Relaxed surfaces of Mn4Zn3Ga (Im-3m)

Miller indices refer to the conventional cell with roughly a = 6.1 Å. A slab's termination, or an adsorbate's site, needn't be the most stable one. Unless it was free, the lattice is the bulk crystal's, which may come from another functional.

A (110) slab (3 Ga, 12 Mn and 9 Zn atoms, net moment 46.7 μB), relaxed in r2SCAN with the first 8 atoms held:
24
Lattice="5.3028 0 0 -1.7676 4.9995 0 0 0 25.1043" pbc="T T F"
Ga 0 0 11.47
Mn 2.651 0 11.47
Mn -0.884 2.5 11.47
Zn 1.768 2.5 11.47
Mn 0.884 1.25 13.635
Zn 3.535 1.25 13.635
Zn 0 3.75 13.635
Mn 2.651 3.75 13.635
Ga 1.768 2.5 6.985
Mn 2.651 0 7.077
Mn -0.884 2.5 7.077
Zn 0 0 7.222
Zn 3.557 1.235 9.297
Mn 0.902 1.276 9.323
Mn 2.633 3.723 9.323
Zn -0.021 3.765 9.297
Zn 0 0 15.796
Mn 2.651 0 15.792
Mn -0.884 2.5 15.792
Ga 1.768 2.5 15.793
Zn 3.537 1.249 17.979
Mn 0.886 1.253 18.027
Mn 2.649 3.746 18.027
Zn -0.002 3.751 17.979

A (100) slab (4 Ga, 16 Mn and 12 Zn atoms, net moment 60.8 μB), relaxed in r2SCAN with the first 16 atoms held:
32
Lattice="6.1231 0 0 0 6.1231 0 0 0 24.9955" pbc="T T F"
Mn 1.531 1.531 10.202
Mn 4.592 1.531 10.202
Mn 1.531 4.592 10.202
Mn 4.592 4.592 10.202
Ga 0 0 11.732
Zn 3.062 0 11.732
Zn 0 3.062 11.732
Zn 3.062 3.062 11.732
Mn 1.531 1.531 13.263
Mn 4.592 1.531 13.263
Mn 1.531 4.592 13.263
Mn 4.592 4.592 13.263
Zn 0 0 14.794
Zn 3.062 0 14.794
Zn 0 3.062 14.794
Ga 3.062 3.062 14.794
Mn 1.518 1.518 7.148
Mn 4.606 1.518 7.148
Mn 1.518 4.606 7.148
Mn 4.606 4.606 7.148
Zn 0 0 8.637
Zn 3.062 0 8.641
Zn 0 3.062 8.641
Ga 3.062 3.062 8.63
Mn 1.547 1.547 16.357
Mn 4.577 1.547 16.357
Mn 1.547 4.577 16.357
Mn 4.577 4.577 16.357
Ga 0 0 17.684
Zn 3.062 0 17.758
Zn 0 3.062 17.758
Zn 3.062 3.062 17.796

A (211) slab (5 Ga, 20 Mn and 15 Zn atoms, net moment 77.6 μB), relaxed in r2SCAN:
40
Lattice="5.3028 0 0 0 8.6594 0 0 0 26.7788" pbc="T T F"
Mn 2.539 6.543 7.311
Zn 5.194 6.459 7.277
Ga 3.569 0.093 8.24
Mn 0.925 4.334 8.361
Zn 3.572 4.346 8.384
Mn 0.899 8.653 8.361
Zn 2.007 2.167 9.308
Mn 4.641 2.138 9.537
Mn 4.364 6.511 9.712
Zn 1.707 6.484 9.8
Mn 2.647 0.067 10.843
Mn 2.643 4.238 10.862
Ga 5.299 4.329 10.894
Zn 5.302 8.643 10.919
Mn 0.944 2.159 12.094
Zn 3.43 6.485 12.109
Zn 3.611 2.156 12.156
Mn 0.797 6.481 12.204
Zn 1.768 4.324 13.389
Mn 4.419 4.356 13.389
Ga 1.768 8.64 13.389
Mn 4.419 8.612 13.389
Zn 5.227 2.156 14.623
Mn 2.738 6.481 14.574
Mn 2.591 2.159 14.685
Zn 0.106 6.485 14.669
Mn 0.889 0.067 15.936
Mn 0.892 4.238 15.916
Ga 3.539 4.329 15.885
Zn 3.536 8.643 15.86
Zn 1.829 6.484 16.979
Mn 4.474 6.511 17.067
Mn 4.197 2.138 17.242
Zn 1.529 2.167 17.471
Mn 2.611 4.334 18.417
Zn 5.266 4.346 18.395
Mn 2.636 8.653 18.418
Ga 5.269 0.093 18.539
Mn 0.996 6.543 19.467
Zn 3.644 6.459 19.501

A (321) slab (7 Ga, 28 Mn and 21 Zn atoms, net moment 108 μB), relaxed in r2SCAN with the first 20 atoms held:
56
Lattice="5.3028 0 0 -1.7676 13.2275 0 0 0 25.7353" pbc="T T F"
Ga 0 2.834 11.231
Mn 2.651 2.834 11.231
Mn -0.884 9.448 11.231
Zn 1.768 9.448 11.231
Mn 0.884 0.472 12.049
Zn 3.535 0.472 12.049
Zn 0 7.086 12.049
Mn 2.651 7.086 12.049
Mn 0.884 4.724 12.868
Zn 3.535 4.724 12.868
Ga 0 11.338 12.868
Mn 2.651 11.338 12.868
Zn 1.768 2.362 13.686
Mn 4.419 2.362 13.686
Mn 0.884 8.976 13.686
Zn 3.535 8.976 13.686
Zn 0 0 14.504
Mn 2.651 0 14.504
Mn -0.884 6.614 14.504
Ga 1.768 6.614 14.504
Mn 2.667 1.307 7.28
Zn 0.048 1.303 7.373
Ga 2.022 12.262 7.796
Mn -0.66 12.15 7.852
Mn 2.649 5.646 8.081
Zn 0.03 5.605 8.157
Zn 3.826 3.356 8.439
Mn 1.15 3.294 8.703
Mn 2.683 9.937 8.72
Zn 0.035 9.827 8.826
Ga 3.774 7.622 9.346
Mn 1.123 7.567 9.545
Zn 1.628 0.891 9.664
Mn 4.277 1.012 9.671
Mn 4.281 5.172 10.442
Mn 0.915 11.801 10.38
Zn 3.554 11.859 10.365
Zn 1.645 5.183 10.485
Zn 0.004 4.218 15.331
Mn 2.647 4.263 15.339
Mn -0.729 10.891 15.286
Zn 1.933 10.889 15.28
Mn 1.002 1.838 16.08
Ga 3.652 1.921 16.08
Mn 2.416 8.488 16.196
Zn -0.251 8.459 16.366
Zn 3.502 6.211 16.949
Mn 0.839 6.157 16.995
Mn 2.439 12.781 17.036
Zn -0.229 12.723 17.234
Ga 3.527 10.439 17.623
Mn 0.907 10.408 17.697
Zn 1.646 3.785 17.786
Mn 4.321 3.871 17.851
Zn 0.032 1.517 18.437
Mn 2.698 1.496 18.501
